Relaxed structures from a DFT study of SiMe3(NMe2) adsorbed on fluorinated monoclinic ZrO2(-111), with 18.0 F per nm²

They can include metastable forms and reference structures, such as a clean host or a free molecule. Learned potentials proposed many of the starting structures, and made any amorphous part.

A slab (C5F48H15NO48SiZr36), relaxed in r2SCAN+rVV10 with the first 48 atoms held:
154
Lattice="11.9703 0 0 -4.9808 11.1149 0 0 0 32" pbc="T T F"
F 9.416 1.998 5.005
F 3.769 5.708 5.004
F -1.879 9.416 5
F 6.556 1.361 5.582
F 0.907 5.067 5.582
F 7.224 8.771 5.582
F 2.499 2.95 5.812
F 8.819 6.657 5.812
F 3.168 10.36 5.813
F -0.054 2.424 5.918
F 6.268 6.127 5.92
F 0.618 9.832 5.919
F 1.662 0.015 6.116
F 7.983 3.722 6.116
F 2.332 7.427 6.116
F 10.669 0.321 6.457
F 5.018 4.027 6.457
F -0.633 7.733 6.457
Zr 9.733 2.516 6.792
Zr 4.082 6.221 6.792
Zr -1.568 9.925 6.79
O 4.276 0.652 6.855
O -1.375 4.358 6.854
O 4.945 8.062 6.856
Zr 6.382 0.217 7.083
Zr 0.731 3.923 7.081
Zr 7.05 7.628 7.082
Zr 3.832 2.529 7.253
Zr -1.818 6.235 7.253
Zr 4.502 9.94 7.253
F 8.421 0.907 7.529
F 2.77 4.612 7.528
F -2.88 8.319 7.529
Zr 0.495 0.382 7.725
Zr 6.815 4.087 7.724
Zr 1.165 7.793 7.724
F 1.828 2.098 7.913
F 8.149 5.802 7.914
F 2.499 9.507 7.915
O 5.924 2.207 7.965
O 0.273 5.912 7.965
O 6.593 9.617 7.966
O -0.662 2.122 8.224
O 5.658 5.827 8.225
O 0.008 9.533 8.225
O 8.57 3.279 8.473
O 2.92 6.984 8.473
O -2.73 10.69 8.473
O 3.85 2.951 9.187
O -1.798 6.673 9.191
O 4.507 10.39 9.22
O 6.655 0.205 9.536
O 1.024 3.93 9.493
O 7.302 7.681 9.511
O 0.229 0.287 9.845
O 6.54 4.007 9.825
O 0.891 7.693 9.842
Zr 5.598 2.016 10.113
Zr -0.087 5.707 10.116
Zr 6.177 9.458 10.167
O 4.263 0.46 10.344
Zr -0.272 2.351 10.323
O -1.375 4.154 10.259
Zr 6.026 6.08 10.326
O 4.895 7.883 10.317
Zr 0.381 9.773 10.362
Zr 8.615 3.549 10.545
O 4.061 5.447 10.546
Zr 2.945 7.232 10.541
Zr -2.677 10.949 10.527
O 9.754 1.74 10.558
O -1.585 9.139 10.57
Zr 2.778 3.867 10.729
Zr -2.895 7.569 10.711
Zr 8.44 0.198 10.816
O 1.821 1.879 11.047
O 8.057 5.646 10.994
O 2.411 9.297 11.089
O 7.375 1.98 11.261
O 1.667 5.615 11.369
O -3.998 9.379 11.384
O 4.515 3.017 11.61
O -1.188 6.613 11.658
O 5.105 10.345 11.765
O -0.185 2.589 12.393
O 6.07 6.389 12.412
O 0.366 10.021 12.5
O 9.156 4.056 12.583
O 3.31 7.409 12.664
O -2.326 11.103 12.681
O 2.462 3.631 12.93
O -3.235 7.409 12.876
F 0.831 7.429 12.925
F 6.573 3.811 12.975
O 2.921 11.037 13.009
F 5.593 1.403 13.102
Zr 7.83 5.535 13.138
F 0.149 0.058 13.193
Zr 1.54 1.772 13.16
Zr 2.142 9.123 13.168
F -0.092 4.957 13.342
Zr 4.566 3.355 13.544
F 6.223 8.792 13.524
O 9.598 1.611 13.637
Zr -1.162 7.006 13.604
Zr -3.605 9.394 13.615
Zr 1.977 5.628 13.777
Zr 5.047 10.805 13.804
Zr -1.449 3.358 13.979
O 4.094 5.221 14.018
O -1.571 8.909 14.006
Zr 4.921 7.086 14.109
Zr 7.458 1.644 14.201
Zr -0.679 10.715 14.226
F 3.475 1.756 14.401
F 3.905 9.163 14.424
F -2.413 5.651 14.526
F 0.393 2.18 14.758
F 6.69 5.912 14.776
F 0.896 9.247 14.791
F 8.347 3.336 14.902
F 2.709 7.102 14.984
F -2.819 10.863 14.973
F 5.864 2.913 15.098
F 0.175 6.582 15.055
F 5.987 0.486 15.167
F 1.798 4.494 15.298
F 8.024 8.449 15.252
F 6.102 10.653 15.403
F 8.431 0.473 15.48
F -1.212 3.769 15.823
F 5.17 7.516 15.939
H -2.263 8.794 16.527
H 2.776 2.519 16.631
H -0.563 8.247 16.563
H 1.26 9.835 16.841
N -0.813 10.339 16.79
H 0.803 0.52 16.86
H 4.491 2.28 17.025
C -1.291 8.941 16.986
C 3.469 2.119 17.372
C 0.538 10.393 17.429
H 5.862 0.306 17.523
H -3.929 10.025 17.51
C -3.698 11.08 17.664
Si 3.095 0.344 17.807
H -1.375 8.71 18.054
H 3.34 2.721 18.275
H 0.492 9.946 18.424
H 0.81 0.268 18.602
C 3.576 0.083 19.6
H 4.572 0.453 19.845
H -1.472 10.158 19.927
H 2.86 0.651 20.201

A slab (C5F48H15NO48SiZr36), relaxed in r2SCAN+rVV10 with the first 48 atoms held:
154
Lattice="11.9703 0 0 -4.9808 11.1149 0 0 0 32" pbc="T T F"
F 9.416 1.998 5.005
F 3.769 5.708 5.004
F -1.879 9.416 5
F 6.556 1.361 5.582
F 0.907 5.067 5.582
F 7.224 8.771 5.582
F 2.499 2.95 5.812
F 8.819 6.657 5.812
F 3.168 10.36 5.813
F -0.054 2.424 5.918
F 6.268 6.127 5.92
F 0.618 9.832 5.919
F 1.662 0.015 6.116
F 7.983 3.722 6.116
F 2.332 7.427 6.116
F 10.669 0.321 6.457
F 5.018 4.027 6.457
F -0.633 7.733 6.457
Zr 9.733 2.516 6.792
Zr 4.082 6.221 6.792
Zr -1.568 9.925 6.79
O 4.276 0.652 6.855
O -1.375 4.358 6.854
O 4.945 8.062 6.856
Zr 6.382 0.217 7.083
Zr 0.731 3.923 7.081
Zr 7.05 7.628 7.082
Zr 3.832 2.529 7.253
Zr -1.818 6.235 7.253
Zr 4.502 9.94 7.253
F 8.421 0.907 7.529
F 2.77 4.612 7.528
F -2.88 8.319 7.529
Zr 0.495 0.382 7.725
Zr 6.815 4.087 7.724
Zr 1.165 7.793 7.724
F 1.828 2.098 7.913
F 8.149 5.802 7.914
F 2.499 9.507 7.915
O 5.924 2.207 7.965
O 0.273 5.912 7.965
O 6.593 9.617 7.966
O -0.662 2.122 8.224
O 5.658 5.827 8.225
O 0.008 9.533 8.225
O 8.57 3.279 8.473
O 2.92 6.984 8.473
O -2.73 10.69 8.473
O 3.852 2.962 9.197
O -1.798 6.673 9.196
O 4.522 10.37 9.209
O 6.661 0.244 9.525
O 1.004 3.946 9.508
O 7.323 7.658 9.518
O 0.223 0.288 9.842
O 6.543 3.989 9.839
O 0.893 7.7 9.838
Zr 5.556 2.02 10.128
Zr -0.092 5.724 10.122
Zr 6.221 9.435 10.145
O 4.252 0.462 10.313
Zr -0.287 2.362 10.333
O -1.401 4.167 10.299
Zr 6.035 6.068 10.334
O 4.921 7.873 10.319
Zr 0.39 9.773 10.341
Zr 8.609 3.542 10.537
Zr 2.954 7.246 10.543
Zr -2.692 10.951 10.543
O 9.718 1.736 10.561
O 4.069 5.443 10.557
O -1.577 9.148 10.567
Zr 2.769 3.887 10.744
Zr -2.88 7.587 10.745
Zr 8.431 0.169 10.769
O 1.777 1.911 11.029
O 8.096 5.611 11.026
O 2.451 9.311 11.039
O 7.322 1.956 11.388
O 1.667 5.665 11.363
O -3.977 9.371 11.378
O 4.471 2.945 11.674
O -1.173 6.632 11.676
O 5.152 10.346 11.725
O -0.262 2.628 12.397
O 6.059 6.31 12.402
O 0.429 10.039 12.408
O 8.988 3.792 12.645
O 2.658 0.088 12.66
O 3.332 7.484 12.658
O 2.393 3.699 12.898
O -3.25 7.386 12.887
O 3.074 11.09 12.908
F 0.175 0.113 12.977
F 6.492 3.804 12.963
F 0.845 7.507 12.966
Zr 1.505 1.827 13.133
Zr 7.828 5.519 13.141
Zr 2.183 9.224 13.155
F 5.517 1.295 13.326
F -0.1 4.979 13.356
F 6.232 8.662 13.355
Zr 4.48 3.365 13.625
Zr -1.16 7.062 13.62
Zr 7.586 1.974 13.738
Zr 5.179 10.777 13.696
Zr 1.939 5.683 13.799
Zr -3.691 9.377 13.775
O 9.686 1.546 13.999
O 4.041 5.247 14.019
O -1.581 8.947 13.967
Zr -1.424 3.385 14.094
Zr 4.906 7.082 14.087
Zr -0.738 10.796 14.103
F 3.279 1.88 14.433
F -2.356 5.571 14.426
F 3.982 9.264 14.434
F 0.329 2.183 14.743
F 6.665 5.882 14.753
F 0.999 9.56 14.762
F 8.371 3.451 14.946
F 2.727 7.175 14.97
F 6.617 10.284 15.042
F -2.851 10.827 14.983
F 5.809 2.953 15.063
F 0.179 6.641 15.065
F 7.31 0.795 15.199
F 1.772 4.525 15.293
F 8.166 8.183 15.261
F 4.58 0.202 15.887
F -1.099 3.9 15.886
F 5.215 7.561 15.892
H 0.97 0.743 16.763
H 2.824 10.407 16.923
H 8.245 1.666 16.97
H 6.861 8.9 17.178
N 9.689 0.158 17.319
H 4.12 9.246 17.266
H 9.828 2.263 17.482
C 3.709 10.218 17.535
C 9.094 1.469 17.622
H 0.188 2.104 17.57
C 0.533 1.076 17.703
C 6.738 9.262 18.197
Si 6.182 11.036 18.288
H 1.333 1.095 18.448
H 3.368 10.171 18.582
H 8.725 1.524 18.656
H 6.045 8.591 18.708
H 7.705 9.174 18.701
C 10.794 0.319 20.085
H 10.631 1.386 20.25
H 4.937 10.9 20.458
H 11.644 0.019 20.704

A slab (C5F48H15NO48SiZr36), relaxed in r2SCAN+rVV10 with the first 48 atoms held:
154
Lattice="11.9703 0 0 -4.9808 11.1149 0 0 0 32" pbc="T T F"
F 9.416 1.998 5.005
F 3.769 5.708 5.004
F -1.879 9.416 5
F 6.556 1.361 5.582
F 0.907 5.067 5.582
F 7.224 8.771 5.582
F 2.499 2.95 5.812
F 8.819 6.657 5.812
F 3.168 10.36 5.813
F -0.054 2.424 5.918
F 6.268 6.127 5.92
F 0.618 9.832 5.919
F 1.662 0.015 6.116
F 7.983 3.722 6.116
F 2.332 7.427 6.116
F 10.669 0.321 6.457
F 5.018 4.027 6.457
F -0.633 7.733 6.457
Zr 9.733 2.516 6.792
Zr 4.082 6.221 6.792
Zr -1.568 9.925 6.79
O 4.276 0.652 6.855
O -1.375 4.358 6.854
O 4.945 8.062 6.856
Zr 6.382 0.217 7.083
Zr 0.731 3.923 7.081
Zr 7.05 7.628 7.082
Zr 3.832 2.529 7.253
Zr -1.818 6.235 7.253
Zr 4.502 9.94 7.253
F 8.421 0.907 7.529
F 2.77 4.612 7.528
F -2.88 8.319 7.529
Zr 0.495 0.382 7.725
Zr 6.815 4.087 7.724
Zr 1.165 7.793 7.724
F 1.828 2.098 7.913
F 8.149 5.802 7.914
F 2.499 9.507 7.915
O 5.924 2.207 7.965
O 0.273 5.912 7.965
O 6.593 9.617 7.966
O -0.662 2.122 8.224
O 5.658 5.827 8.225
O 0.008 9.533 8.225
O 8.57 3.279 8.473
O 2.92 6.984 8.473
O -2.73 10.69 8.473
O 3.86 2.989 9.189
O -1.793 6.676 9.214
O 4.544 10.409 9.207
O 6.671 0.246 9.531
O 1.009 3.956 9.53
O 7.362 7.674 9.571
O 0.24 0.284 9.806
O 6.539 4.003 9.833
O 0.896 7.71 9.847
Zr 5.549 2.032 10.14
O -1.434 4.159 10.201
Zr -0.117 5.726 10.177
O 4.913 7.86 10.191
Zr 6.231 9.437 10.167
O 4.232 0.471 10.281
Zr 6.036 6.093 10.341
Zr 0.39 9.792 10.334
Zr -0.292 2.36 10.37
Zr 8.604 3.568 10.51
Zr 2.97 7.255 10.509
Zr -2.7 10.976 10.529
O 9.734 1.735 10.641
O 4.091 5.446 10.609
O -1.573 9.172 10.567
Zr 2.777 3.875 10.734
Zr 8.454 0.151 10.754
Zr -2.823 7.573 10.781
O 1.792 1.935 11.027
O 2.476 9.309 11.02
O 8.062 5.606 11.059
O 7.327 1.981 11.373
O 1.683 5.692 11.39
O -3.966 9.419 11.458
O 4.447 2.879 11.669
O 5.104 10.121 11.735
O -1.148 6.577 11.754
F -0.209 0.76 12.25
O -0.116 3.15 12.345
O 6.093 6.569 12.424
O 0.606 10.293 12.352
O 8.968 3.814 12.622
O 3.339 7.469 12.629
O 2.523 0.102 12.713
O 8.181 0.06 12.937
O 2.439 3.746 12.922
F 6.391 3.915 12.941
O -3.249 7.395 12.865
Zr 1.416 1.882 13.115
Zr 2.267 9.299 13.101
Zr 7.802 5.548 13.162
F 0.888 7.582 13.171
O -1.347 9.092 13.43
F 5.613 1.503 13.487
Zr 7.743 2.115 13.598
Zr 2.132 5.787 13.607
Zr -3.375 9.429 13.634
Zr 4.429 3.408 13.66
Zr 5.321 10.966 13.657
F 0.022 5.309 13.76
Zr -1.194 7.19 13.827
O 9.795 1.77 13.889
O 4.182 5.376 13.876
F 6.498 8.851 13.912
Zr -1.335 3.605 14.012
Zr 4.959 7.22 14.126
Zr -0.592 10.918 14.104
F 4.112 9.222 14.228
F -4.531 11.11 14.29
F 3.212 1.829 14.378
F -2.376 5.55 14.392
F 0.403 2.521 14.738
F 1.077 9.69 14.704
F 7.971 3.795 14.793
F 6.692 6.178 14.777
F 2.877 7.251 14.963
F -2.895 8.044 15.118
F 7.496 1.183 15.239
F -2.355 10.497 15.162
F 5.342 3.292 15.348
F 1.99 4.824 15.277
F -0.224 7.225 15.485
F 5.295 10.798 15.571
F 4.854 0.399 15.838
F -1.375 3.786 15.903
H 5.279 5.343 16.324
H 2.876 10.097 16.353
N 5.18 7.466 16.621
H 7.206 6.771 16.69
H 7.022 8.535 16.737
H 1.995 8.599 16.745
H 3.674 5.95 16.794
C 4.746 6.065 16.942
C 6.603 7.588 17.07
C 2.703 9.339 17.113
H 5.964 10.481 17.638
Si 4.261 8.621 17.793
H 4.985 5.817 17.978
H 2.223 9.856 17.951
H 6.66 7.552 18.162
C 5.393 9.971 18.408
H 4.746 10.723 18.871
H 3.051 6.849 19.112
H 6.076 9.61 19.179
C 3.808 7.611 19.302
H 4.66 7.137 19.793
H 3.384 8.321 20.019
